Relaxed structures: Pm-3m SrZrO3(110) on Fm-3m MgO(100)

3 cells of SrZrO3(110) on 8 of MgO(100), with [1-10] along [011]; the film is strained by +1.1% and −4.7% in the plane and +0.9% along its normal. The learned potential PET-MAD placed the film on the substrate, for up to three pairs of terminations. DFT then relaxed up to 6 Å on each side of the interface, with the rest of the substrate held and the rest of the film rigid, and the same atoms of each slab alone.

The interface (72 Mg, 135 O, 21 Sr and 21 Zr atoms), relaxed in r2SCAN+rVV10:
249
Lattice="5.9181 0 0 0 11.8363 0 0 0 51.84" pbc="T T F"
Mg 2.956 0 6.704
Mg 5.915 0 6.704
O 1.477 1.479 6.688
O 4.436 1.479 6.688
Mg 2.956 2.959 6.704
Mg 5.915 2.959 6.704
O 1.477 4.438 6.688
O 4.436 4.438 6.688
Mg 2.956 5.918 6.704
Mg 5.915 5.918 6.704
O 1.477 7.397 6.688
O 4.436 7.397 6.688
Mg 2.956 8.877 6.704
Mg 5.915 8.877 6.704
O 1.477 10.357 6.688
O 4.436 10.357 6.688
O 2.956 0 8.811
O 5.915 0 8.811
Mg 1.477 1.479 8.792
Mg 4.436 1.479 8.792
O 2.956 2.959 8.811
O 5.915 2.959 8.811
Mg 1.477 4.439 8.792
Mg 4.436 4.439 8.792
O 2.956 5.918 8.811
O 5.915 5.918 8.811
Mg 1.477 7.397 8.792
Mg 4.436 7.397 8.792
O 2.956 8.877 8.811
O 5.915 8.877 8.811
Mg 1.477 10.357 8.792
Mg 4.436 10.357 8.792
Mg 2.957 0 10.886
Mg 5.916 0 10.886
O 1.478 1.479 10.904
O 4.437 1.479 10.904
Mg 2.957 2.959 10.886
Mg 5.916 2.959 10.886
O 1.478 4.438 10.904
O 4.437 4.438 10.904
Mg 2.957 5.918 10.886
Mg 5.916 5.918 10.886
O 1.478 7.397 10.904
O 4.437 7.397 10.904
Mg 2.957 8.877 10.886
Mg 5.916 8.877 10.886
O 1.478 10.356 10.904
O 4.437 10.356 10.904
O 0 0 12.986
O 2.959 0 12.986
Mg 1.48 1.48 12.986
Mg 4.439 1.48 12.986
O 0 2.959 12.986
O 2.959 2.959 12.986
Mg 1.48 4.439 12.986
Mg 4.439 4.439 12.986
O 0 5.918 12.986
O 2.959 5.918 12.986
Mg 1.48 7.398 12.986
Mg 4.439 7.398 12.986
O 0 8.877 12.986
O 2.959 8.877 12.986
Mg 1.48 10.357 12.986
Mg 4.439 10.357 12.986
Mg 0 0 15.079
Mg 2.959 0 15.079
O 1.48 1.48 15.079
O 4.439 1.48 15.079
Mg 0 2.959 15.079
Mg 2.959 2.959 15.079
O 1.48 4.439 15.079
O 4.439 4.439 15.079
Mg 0 5.918 15.079
Mg 2.959 5.918 15.079
O 1.48 7.398 15.079
O 4.439 7.398 15.079
Mg 0 8.877 15.079
Mg 2.959 8.877 15.079
O 1.48 10.357 15.079
O 4.439 10.357 15.079
O 0 0 17.171
O 2.959 0 17.171
Mg 1.48 1.48 17.171
Mg 4.439 1.48 17.171
O 0 2.959 17.171
O 2.959 2.959 17.171
Mg 1.48 4.439 17.171
Mg 4.439 4.439 17.171
O 0 5.918 17.171
O 2.959 5.918 17.171
Mg 1.48 7.398 17.171
Mg 4.439 7.398 17.171
O 0 8.877 17.171
O 2.959 8.877 17.171
Mg 1.48 10.357 17.171
Mg 4.439 10.357 17.171
Mg 0 0 19.261
Mg 2.96 0 19.264
O 1.478 1.481 19.266
O 4.441 1.486 19.265
Mg 0.002 2.961 19.271
Mg 2.958 2.968 19.268
O 1.475 4.44 19.273
O 4.443 4.443 19.282
Mg 0.003 5.918 19.274
Mg 2.958 5.918 19.281
O 1.475 7.396 19.274
O 4.443 7.393 19.281
Mg 0.002 8.875 19.271
Mg 2.958 8.869 19.268
O 1.478 10.355 19.266
O 4.441 10.351 19.264
O 2.968 0 21.337
O 2.952 8.865 21.35
O 5.911 0 21.352
Mg 1.484 1.476 21.364
Mg 4.437 1.491 21.352
O 0.009 2.953 21.394
O 2.951 2.971 21.35
Mg 1.454 4.432 21.387
Mg 4.468 4.441 21.398
O 0.02 5.917 21.41
O 2.939 5.917 21.373
Mg 1.454 7.404 21.388
Mg 4.468 7.395 21.397
O 0.008 8.884 21.392
Mg 4.436 10.345 21.352
Mg 1.484 10.359 21.364
Mg 2.966 2.967 23.375
Mg 2.961 5.919 23.382
Mg 2.966 8.868 23.378
Mg 5.901 11.835 23.377
Mg 2.99 0 23.452
O 1.52 1.43 23.471
O 4.398 1.482 23.463
O 4.415 4.437 23.48
O 4.416 7.399 23.476
O 1.52 10.405 23.468
O 4.397 10.354 23.465
Mg 5.913 2.885 23.612
O 1.513 4.399 23.628
Mg 5.906 5.92 23.645
O 1.512 7.437 23.622
Mg 5.913 8.951 23.61
O 0.044 2.143 25.659
O 0.002 5.927 25.692
O 0.044 9.711 25.659
O 3.632 0.007 25.979
Sr 1.228 0.01 26.439
O 3.713 3.918 26.432
O 3.697 7.939 26.396
Zr 4.226 1.935 26.498
Sr 1.262 4.003 26.506
Sr 1.256 7.852 26.516
Zr 4.223 9.915 26.492
Zr 4.208 5.932 26.599
O 2.339 1.858 27.834
O 2.305 5.929 27.841
O 2.339 9.994 27.833
O 5.161 1.751 28.233
O 5.158 10.079 28.235
O 5.096 5.947 28.319
O 0.772 3.941 29.31
O 0.791 7.912 29.34
Zr 1.064 1.95 29.422
Zr 1.064 9.904 29.421
Zr 1.058 5.927 29.455
Sr 4.143 3.909 29.568
Sr 4.143 7.953 29.584
O 0.895 0.009 29.729
Sr 4.088 0.006 29.671
O 2.476 1.981 30.959
O 5.435 1.981 30.959
O 2.476 5.927 30.959
O 5.435 5.927 30.959
O 2.476 9.872 30.959
O 5.435 9.872 30.959
Sr 0.996 0.009 32.436
O 3.955 0.009 32.436
Zr 3.955 1.981 32.436
Sr 0.996 3.954 32.436
O 3.955 3.954 32.436
Zr 3.955 5.927 32.436
Sr 0.996 7.899 32.436
O 3.955 7.899 32.436
Zr 3.955 9.872 32.436
O 2.476 1.981 33.912
O 5.435 1.981 33.912
O 2.476 5.927 33.912
O 5.435 5.927 33.912
O 2.476 9.872 33.912
O 5.435 9.872 33.912
O 0.996 0.009 35.389
Sr 3.955 0.009 35.389
Zr 0.996 1.981 35.389
O 0.996 3.954 35.389
Sr 3.955 3.954 35.389
Zr 0.996 5.927 35.389
O 0.996 7.899 35.389
Sr 3.955 7.899 35.389
Zr 0.996 9.872 35.389
O 2.476 1.981 36.866
O 5.435 1.981 36.866
O 2.476 5.927 36.866
O 5.435 5.927 36.866
O 2.476 9.872 36.866
O 5.435 9.872 36.866
Sr 0.996 0.009 38.343
O 3.955 0.009 38.343
Zr 3.955 1.981 38.343
Sr 0.996 3.954 38.343
O 3.955 3.954 38.343
Zr 3.955 5.927 38.343
Sr 0.996 7.899 38.343
O 3.955 7.899 38.343
Zr 3.955 9.872 38.343
O 2.476 1.981 39.819
O 5.435 1.981 39.819
O 2.476 5.927 39.819
O 5.435 5.927 39.819
O 2.476 9.872 39.819
O 5.435 9.872 39.819
Sr 4.147 0.01 41.175
Sr 4.147 3.955 41.175
Sr 4.147 7.901 41.175
Zr 1.07 1.983 41.349
Zr 1.07 5.928 41.349
Zr 1.07 9.874 41.349
O 0.79 0.011 41.368
O 0.79 3.956 41.368
O 0.79 7.901 41.368
O 5.119 1.982 42.526
O 5.119 5.928 42.526
O 5.119 9.873 42.526
O 2.319 1.984 42.946
O 2.319 5.929 42.946
O 2.319 9.874 42.946
Sr 1.203 0.013 44.253
Zr 4.235 1.984 44.293
Sr 1.203 3.959 44.253
Zr 4.235 5.929 44.293
Sr 1.203 7.904 44.253
Zr 4.235 9.874 44.293
O 3.658 0.011 44.637
O 3.658 3.957 44.637
O 3.658 7.902 44.637
O 0.035 1.986 45.154
O 0.035 5.932 45.154
O 0.035 9.877 45.154

The strained slab of Pm-3m SrZrO3(110) alone (63 O, 21 Sr and 21 Zr atoms), relaxed in r2SCAN+rVV10:
105
Lattice="5.9181 0 0 0 11.8363 0 0 0 33.6" pbc="T T F"
O 0.06 1.979 7.04
O 0.06 5.925 7.04
O 0.059 9.87 7.04
O 3.69 0.006 7.559
O 3.69 3.952 7.559
O 3.69 7.897 7.559
Sr 1.234 0.006 7.918
Zr 4.261 1.979 7.903
Sr 1.234 3.952 7.918
Zr 4.261 5.924 7.903
Sr 1.234 7.897 7.918
Zr 4.261 9.87 7.903
O 2.353 1.979 9.244
O 2.353 5.924 9.244
O 2.353 9.87 9.244
O 5.153 1.978 9.667
O 5.153 5.924 9.667
O 5.153 9.869 9.667
O 0.819 0.006 10.829
Zr 1.097 1.978 10.842
O 0.819 3.951 10.829
Zr 1.097 5.924 10.842
O 0.819 7.896 10.829
Zr 1.097 9.869 10.842
Sr 4.171 0.006 11.017
Sr 4.171 3.951 11.017
Sr 4.171 7.896 11.017
O 2.504 1.978 12.372
O 5.463 1.978 12.372
O 2.504 5.923 12.372
O 5.463 5.923 12.372
O 2.504 9.869 12.372
O 5.463 9.869 12.372
Sr 1.024 0.005 13.849
O 3.983 0.005 13.849
Zr 3.983 1.978 13.849
Sr 1.024 3.95 13.849
O 3.983 3.95 13.849
Zr 3.983 5.923 13.849
Sr 1.024 7.896 13.849
O 3.983 7.896 13.849
Zr 3.983 9.869 13.849
O 2.504 1.978 15.326
O 5.463 1.978 15.326
O 2.504 5.923 15.326
O 5.463 5.923 15.326
O 2.504 9.869 15.326
O 5.463 9.869 15.326
O 1.024 0.005 16.803
Sr 3.983 0.005 16.803
Zr 1.024 1.978 16.803
O 1.024 3.95 16.803
Sr 3.983 3.95 16.803
Zr 1.024 5.923 16.803
O 1.024 7.896 16.803
Sr 3.983 7.896 16.803
Zr 1.024 9.869 16.803
O 2.504 1.978 18.279
O 5.463 1.978 18.279
O 2.504 5.923 18.279
O 5.463 5.923 18.279
O 2.504 9.869 18.279
O 5.463 9.869 18.279
Sr 1.024 0.005 19.756
O 3.983 0.005 19.756
Zr 3.983 1.978 19.756
Sr 1.024 3.95 19.756
O 3.983 3.95 19.756
Zr 3.983 5.923 19.756
Sr 1.024 7.896 19.756
O 3.983 7.896 19.756
Zr 3.983 9.869 19.756
O 2.504 1.978 21.233
O 5.463 1.978 21.233
O 2.504 5.923 21.233
O 5.463 5.923 21.233
O 2.504 9.869 21.233
O 5.463 9.869 21.233
Sr 4.176 0.006 22.588
Sr 4.176 3.952 22.588
Sr 4.176 7.897 22.588
O 0.818 0.007 22.782
Zr 1.098 1.98 22.763
O 0.818 3.952 22.782
Zr 1.098 5.925 22.763
O 0.818 7.898 22.782
Zr 1.098 9.87 22.763
O 5.147 1.979 23.94
O 5.147 5.924 23.94
O 5.147 9.869 23.94
O 2.347 1.98 24.359
O 2.347 5.926 24.359
O 2.347 9.871 24.359
Sr 1.231 0.01 25.666
Zr 4.264 1.98 25.706
Sr 1.231 3.955 25.666
Zr 4.264 5.926 25.706
Sr 1.231 7.9 25.666
Zr 4.264 9.871 25.706
O 3.686 0.008 26.05
O 3.686 3.953 26.05
O 3.686 7.899 26.05
O 0.063 1.983 26.567
O 0.063 5.928 26.567
O 0.063 9.873 26.567
